Relaxed structures: Fm-3m TiC(100) on Fd-3m NdMg2(111)

10 cells of TiC(100) on 3 of NdMg2(111), with [01-1] along [10-1]; the film is strained by +3.9% and +0.0% in the plane and −0.8% along its normal. The learned potential PET-MAD placed the film on the substrate, for up to three pairs of terminations. DFT then relaxed up to 6 Å on each side of the interface, with the rest of the substrate held and the rest of the film rigid, and the same atoms of each slab alone.

The interface (60 C, 36 Mg, 18 Nd and 60 Ti atoms), relaxed in r2SCAN+rVV10:
174
Lattice="6.1185 0 0 -3.0593 15.8963 0 0 0 40.32" pbc="T T F"
Nd 3.053 1.756 7.171
Nd -0.007 7.055 7.171
Nd 3.053 12.354 7.171
Mg 3.052 5.294 7.499
Mg -0.007 10.592 7.499
Mg 3.052 15.891 7.499
Nd 0.001 3.53 8.247
Nd 3.06 8.829 8.247
Nd 0.001 14.128 8.247
Mg 1.53 0.879 10.12
Mg 4.589 0.881 10.123
Mg 3.062 3.53 10.116
Mg 1.53 6.18 10.123
Mg 4.59 6.177 10.12
Mg 0.003 8.829 10.116
Mg -1.529 11.479 10.123
Mg 1.53 11.476 10.12
Mg 3.062 14.127 10.116
Nd 0 3.532 12.024
Nd 3.059 8.831 12.024
Nd 0 14.13 12.024
Mg 3.059 1.766 12.648
Mg 0 7.065 12.648
Mg 3.059 12.364 12.648
Nd 0 0 13.273
Nd 3.059 5.299 13.273
Nd 0 10.598 13.273
Mg 3.059 0 15.146
Mg 1.53 2.649 15.146
Mg 4.589 2.649 15.146
Mg 0 5.299 15.146
Mg -1.53 7.948 15.146
Mg 1.53 7.948 15.146
Mg 3.059 10.598 15.146
Mg -1.53 13.247 15.146
Mg 1.53 13.247 15.146
Nd 3.059 5.295 17.222
Nd 0.018 10.717 17.269
Nd 3.06 15.762 17.273
Mg 0.001 3.497 17.72
Nd 3.061 1.943 17.79
Mg 3.061 8.757 17.84
Nd 3.048 12.123 17.804
Mg 0.002 14.271 17.811
Nd -0.03 7.013 19.404
Mg 1.577 3.907 20.228
Mg 4.547 3.905 20.23
Mg -1.533 10.134 20.238
Mg 1.543 10.128 20.241
Mg 1.545 0.602 20.274
Mg 4.592 0.61 20.274
Mg 3.033 6.959 20.313
Mg -1.538 13.349 20.273
Mg 1.542 13.358 20.278
C 1.544 6.993 22.233
C 4.592 6.992 22.226
C 1.53 0.624 22.443
C 4.606 0.625 22.443
C 1.536 3.801 22.421
C 4.603 3.8 22.422
C -1.519 10.183 22.429
C 1.54 10.183 22.43
C -1.51 13.36 22.442
C 1.527 13.36 22.444
Ti 3.068 2.214 22.52
Ti 0.01 5.388 22.49
Ti 0.011 8.595 22.496
Ti 3.07 8.62 22.544
Ti 3.068 11.764 22.526
Ti 0.009 2.217 22.559
Ti 3.07 5.365 22.554
Ti 0.009 11.769 22.559
Ti 0.009 14.929 22.572
Ti 3.069 14.949 22.568
C 0.01 5.414 24.541
C 0.01 8.568 24.541
Ti 1.543 0.638 24.63
Ti 4.594 0.638 24.63
C 0.009 2.227 24.574
C 3.068 2.223 24.572
Ti 1.54 3.812 24.613
Ti 4.598 3.812 24.613
C 3.07 5.409 24.559
Ti 1.532 6.992 24.604
Ti 4.606 6.992 24.604
C 3.07 8.575 24.555
Ti -1.519 10.172 24.613
Ti 1.538 10.172 24.613
C 0.01 11.759 24.577
C 3.069 11.763 24.575
Ti -1.526 13.345 24.631
Ti 1.545 13.346 24.631
C 0.009 14.941 24.586
C 3.069 14.939 24.587
C 1.538 0.636 26.728
C 4.599 0.636 26.728
Ti 0.009 2.228 26.741
Ti 3.069 2.228 26.736
C 1.538 3.82 26.719
C 4.6 3.819 26.719
Ti 0.01 5.402 26.731
Ti 3.069 5.404 26.736
C 1.539 6.993 26.702
C 4.598 6.993 26.702
Ti 0.01 8.583 26.732
Ti 3.069 8.581 26.735
C -1.52 10.166 26.72
C 1.539 10.166 26.72
Ti 0.01 11.757 26.74
Ti 3.069 11.755 26.737
C -1.519 13.35 26.728
C 1.537 13.35 26.728
Ti 0.01 14.937 26.743
Ti 3.069 14.944 26.742
Ti 1.538 0.636 28.867
Ti 4.598 0.636 28.867
C 0.01 2.223 28.875
C 3.07 2.223 28.875
Ti 1.538 3.815 28.867
Ti 4.598 3.815 28.867
C 0.01 5.402 28.875
C 3.07 5.402 28.875
Ti 1.538 6.994 28.867
Ti 4.598 6.994 28.867
C 0.01 8.581 28.875
C 3.07 8.581 28.875
Ti -1.521 10.174 28.867
Ti 1.538 10.174 28.867
C 0.01 11.761 28.875
C 3.07 11.761 28.875
Ti -1.521 13.353 28.867
Ti 1.538 13.353 28.867
C 0.01 14.94 28.875
C 3.07 14.94 28.875
C 1.538 0.633 31.01
C 4.597 0.633 31.01
Ti 0.009 2.225 30.997
Ti 3.069 2.225 30.997
C 1.538 3.812 31.01
C 4.597 3.812 31.01
Ti 0.01 5.404 30.997
Ti 3.069 5.404 30.997
C 1.538 6.992 31.01
C 4.597 6.992 31.01
Ti 0.009 8.584 30.997
Ti 3.069 8.584 30.997
C -1.521 10.171 31.01
C 1.538 10.171 31.01
Ti 0.009 11.763 30.997
Ti 3.069 11.763 30.997
C -1.521 13.35 31.01
C 1.538 13.35 31.01
Ti 0.009 14.942 30.997
Ti 3.069 14.942 30.997
Ti 1.538 0.634 33.065
Ti 4.598 0.634 33.065
Ti 1.538 3.813 33.065
Ti 4.597 3.813 33.065
Ti 1.538 6.993 33.065
Ti 4.598 6.993 33.065
Ti -1.521 10.172 33.065
Ti 1.538 10.172 33.065
Ti -1.521 13.351 33.065
Ti 1.538 13.351 33.065
C 0.01 2.223 33.16
C 3.069 2.223 33.16
C 0.01 5.402 33.16
C 3.069 5.402 33.16
C 0.01 8.582 33.16
C 3.069 8.582 33.16
C 0.01 11.761 33.16
C 3.069 11.761 33.16
C 0.01 14.94 33.16
C 3.069 14.94 33.16

The strained slab of Fm-3m TiC(100) alone (60 C and 60 Ti atoms), relaxed in r2SCAN+rVV10:
120
Lattice="6.1185 0 0 -3.0593 15.8963 0 0 0 24" pbc="T T F"
C 1.556 0.693 6.627
C 4.615 0.693 6.627
C 1.556 3.872 6.627
C 4.615 3.872 6.627
C 1.556 7.051 6.627
C 4.615 7.051 6.627
C -1.504 10.23 6.627
C 1.556 10.23 6.627
C -1.504 13.41 6.627
C 1.556 13.41 6.627
Ti 0.026 2.283 6.726
Ti 3.085 2.283 6.726
Ti 0.026 5.462 6.726
Ti 3.085 5.462 6.726
Ti 0.026 8.641 6.726
Ti 3.085 8.641 6.726
Ti 0.026 11.82 6.726
Ti 3.085 11.82 6.726
Ti 0.026 15 6.726
Ti 3.085 15 6.726
Ti 1.556 0.693 8.803
Ti 4.615 0.693 8.803
C 0.026 2.282 8.777
C 3.085 2.282 8.777
Ti 1.556 3.872 8.803
Ti 4.615 3.872 8.803
C 0.026 5.462 8.777
C 3.085 5.462 8.777
Ti 1.556 7.051 8.803
Ti 4.615 7.051 8.803
C 0.026 8.641 8.777
C 3.085 8.641 8.777
Ti -1.504 10.231 8.803
Ti 1.556 10.231 8.803
C 0.026 11.82 8.777
C 3.085 11.82 8.777
Ti -1.504 13.41 8.803
Ti 1.556 13.41 8.803
C 0.026 14.999 8.777
C 3.085 14.999 8.777
C 1.556 0.693 10.917
C 4.615 0.693 10.917
Ti 0.026 2.282 10.933
Ti 3.086 2.282 10.933
C 1.556 3.872 10.917
C 4.615 3.872 10.917
Ti 0.026 5.462 10.933
Ti 3.086 5.462 10.933
C 1.556 7.051 10.917
C 4.615 7.051 10.917
Ti 0.026 8.641 10.933
Ti 3.086 8.641 10.933
C -1.503 10.231 10.917
C 1.556 10.231 10.917
Ti 0.026 11.82 10.933
Ti 3.086 11.82 10.933
C -1.503 13.41 10.917
C 1.556 13.41 10.917
Ti 0.026 14.999 10.933
Ti 3.086 14.999 10.933
Ti 1.556 0.694 13.069
Ti 4.615 0.694 13.069
C 0.027 2.281 13.077
C 3.087 2.281 13.077
Ti 1.556 3.873 13.069
Ti 4.615 3.873 13.069
C 0.028 5.46 13.077
C 3.087 5.46 13.077
Ti 1.556 7.053 13.069
Ti 4.615 7.053 13.069
C 0.027 8.639 13.077
C 3.087 8.639 13.077
Ti -1.504 10.232 13.069
Ti 1.556 10.232 13.069
C 0.027 11.819 13.077
C 3.087 11.819 13.077
Ti -1.504 13.411 13.069
Ti 1.556 13.411 13.069
C 0.028 14.998 13.077
C 3.087 14.998 13.077
C 1.555 0.691 15.212
C 4.614 0.691 15.212
Ti 0.027 2.283 15.199
Ti 3.086 2.283 15.199
C 1.555 3.87 15.212
C 4.614 3.87 15.212
Ti 0.027 5.463 15.199
Ti 3.086 5.463 15.199
C 1.555 7.05 15.212
C 4.614 7.05 15.212
Ti 0.027 8.642 15.199
Ti 3.086 8.642 15.199
C -1.504 10.229 15.212
C 1.555 10.229 15.212
Ti 0.027 11.821 15.199
Ti 3.086 11.821 15.199
C -1.504 13.408 15.212
C 1.555 13.408 15.212
Ti 0.027 15 15.199
Ti 3.086 15 15.199
Ti 1.555 0.693 17.267
Ti 4.615 0.693 17.267
Ti 1.555 3.872 17.267
Ti 4.615 3.872 17.267
Ti 1.555 7.051 17.267
Ti 4.615 7.051 17.267
Ti -1.504 10.23 17.267
Ti 1.555 10.23 17.267
Ti -1.504 13.409 17.267
Ti 1.555 13.409 17.267
C 0.027 2.281 17.362
C 3.086 2.281 17.362
C 0.027 5.461 17.362
C 3.086 5.461 17.362
C 0.027 8.64 17.362
C 3.086 8.64 17.362
C 0.027 11.819 17.362
C 3.086 11.819 17.362
C 0.027 14.998 17.362
C 3.086 14.998 17.362

The interface (60 C, 36 Mg, 18 Nd and 60 Ti atoms), relaxed in r2SCAN+rVV10:
174
Lattice="6.1185 0 0 -3.0593 15.8963 0 0 0 40.32" pbc="T T F"
Mg 1.524 0.881 7.255
Mg 4.567 0.88 7.254
Mg 3.047 3.517 7.259
Mg 1.508 6.179 7.254
Mg 4.583 6.18 7.255
Mg -0.013 8.816 7.259
Mg -1.552 11.478 7.254
Mg 1.524 11.479 7.255
Mg 3.047 14.115 7.259
Nd -0.014 3.526 9.078
Nd 3.045 8.825 9.078
Nd -0.014 14.124 9.078
Mg 3.054 1.761 9.732
Mg -0.005 7.059 9.732
Mg 3.054 12.358 9.732
Nd 6.112 0.003 10.275
Nd 3.053 5.302 10.275
Nd -0.006 10.6 10.275
Mg 3.059 0 12.23
Mg 1.53 2.649 12.23
Mg 4.589 2.649 12.23
Mg 0 5.299 12.23
Mg -1.53 7.948 12.23
Mg 1.53 7.948 12.23
Mg 3.059 10.598 12.23
Mg -1.53 13.247 12.23
Mg 1.53 13.247 12.23
Nd 0 0 14.104
Nd 3.059 5.299 14.104
Nd 0 10.598 14.104
Mg 0 3.532 14.728
Mg 3.059 8.831 14.728
Mg 0 14.13 14.728
Nd 3.061 1.751 15.429
Nd 0.001 7.059 15.418
Nd 3.06 12.387 15.455
Mg 3.063 7.009 17.14
Mg 0.004 1.754 17.234
Mg 1.568 4.437 17.189
Mg 4.56 4.438 17.195
Mg -1.5 9.738 17.245
Mg 0.006 12.319 17.222
Mg -1.564 15.056 17.204
Mg 1.575 15.056 17.198
Mg 1.512 9.739 17.251
Nd 0.012 7.264 19.546
Nd 3.072 12.398 19.543
Nd 3.069 1.644 19.569
Mg 0.013 0.084 19.922
Nd 0.013 3.699 19.913
Nd 3.073 8.596 19.912
Nd 0.017 14.16 19.896
Mg 3.071 5.125 19.978
Mg 0.014 10.707 20.071
C 3.075 14.074 22.046
C 0.016 1.404 22.075
C 3.075 10.899 22.105
C 3.075 1.382 22.195
C 3.075 4.554 22.232
C 0.015 7.738 22.182
C 0.016 4.561 22.252
C 3.075 7.739 22.273
C 0.015 10.917 22.316
C 0.015 14.084 22.305
Ti 1.567 2.967 22.436
Ti 4.583 2.967 22.436
Ti 1.547 6.153 22.378
Ti 4.602 6.153 22.378
Ti -1.492 9.345 22.415
Ti 1.522 9.345 22.415
Ti -1.502 12.482 22.403
Ti 1.533 12.482 22.403
Ti -1.505 15.688 22.373
Ti 1.536 15.689 22.373
C 1.547 2.96 24.43
C 4.603 2.961 24.43
C 1.545 6.147 24.419
C 4.605 6.147 24.42
C -1.513 9.331 24.435
C 1.544 9.332 24.435
C -1.527 12.503 24.423
C 1.558 12.503 24.424
C -1.527 15.688 24.41
C 1.558 15.688 24.409
Ti 0.016 1.364 24.485
Ti 3.075 1.368 24.47
Ti 0.016 4.565 24.471
Ti 3.075 4.574 24.478
Ti 0.015 7.727 24.469
Ti 3.075 7.743 24.461
Ti 0.016 10.908 24.481
Ti 3.075 10.921 24.489
Ti 0.015 14.102 24.464
Ti 3.075 14.092 24.477
C 0.015 1.381 26.564
C 3.075 1.373 26.571
Ti 1.545 2.968 26.596
Ti 4.605 2.969 26.597
C 0.015 4.557 26.576
C 3.075 4.556 26.57
Ti 1.546 6.151 26.591
Ti 4.605 6.15 26.591
C 0.016 7.737 26.57
C 3.075 7.735 26.579
Ti -1.513 9.323 26.595
Ti 1.545 9.322 26.596
C 0.015 10.921 26.584
C 3.075 10.913 26.569
Ti -1.509 12.509 26.596
Ti 1.54 12.509 26.596
C 0.015 14.095 26.578
C 3.075 14.096 26.561
Ti -1.508 15.681 26.593
Ti 1.54 15.681 26.593
Ti 0.015 1.379 28.723
Ti 3.074 1.379 28.723
C 1.546 2.966 28.73
C 4.606 2.966 28.73
Ti 0.015 4.558 28.723
Ti 3.074 4.558 28.723
C 1.546 6.145 28.73
C 4.605 6.145 28.73
Ti 0.015 7.738 28.723
Ti 3.074 7.738 28.723
C -1.513 9.325 28.73
C 1.546 9.325 28.73
Ti 0.015 10.917 28.723
Ti 3.074 10.917 28.723
C -1.513 12.504 28.73
C 1.546 12.504 28.73
Ti 0.015 14.096 28.723
Ti 3.074 14.096 28.723
C -1.513 15.683 28.73
C 1.546 15.683 28.73
C 0.014 1.376 30.866
C 3.074 1.376 30.866
Ti 1.545 2.969 30.852
Ti 4.605 2.969 30.852
C 0.014 4.556 30.866
C 3.074 4.556 30.866
Ti 1.545 6.148 30.852
Ti 4.605 6.148 30.852
C 0.014 7.735 30.866
C 3.074 7.735 30.866
Ti -1.514 9.327 30.852
Ti 1.545 9.327 30.852
C 0.014 10.914 30.866
C 3.074 10.914 30.866
Ti -1.514 12.506 30.852
Ti 1.545 12.506 30.852
C 0.014 14.094 30.866
C 3.074 14.094 30.866
Ti -1.514 15.686 30.852
Ti 1.545 15.686 30.852
Ti 0.015 1.378 32.921
Ti 3.074 1.378 32.921
Ti 0.015 4.557 32.921
Ti 3.074 4.557 32.921
Ti 0.015 7.736 32.921
Ti 3.074 7.736 32.921
Ti 0.015 10.915 32.921
Ti 3.074 10.915 32.921
Ti 0.015 14.095 32.921
Ti 3.074 14.095 32.921
C 1.546 2.966 33.015
C 4.605 2.966 33.015
C 1.546 6.146 33.015
C 4.605 6.146 33.015
C -1.514 9.325 33.015
C 1.546 9.325 33.015
C -1.514 12.504 33.015
C 1.546 12.504 33.015
C -1.514 15.684 33.015
C 1.546 15.684 33.015
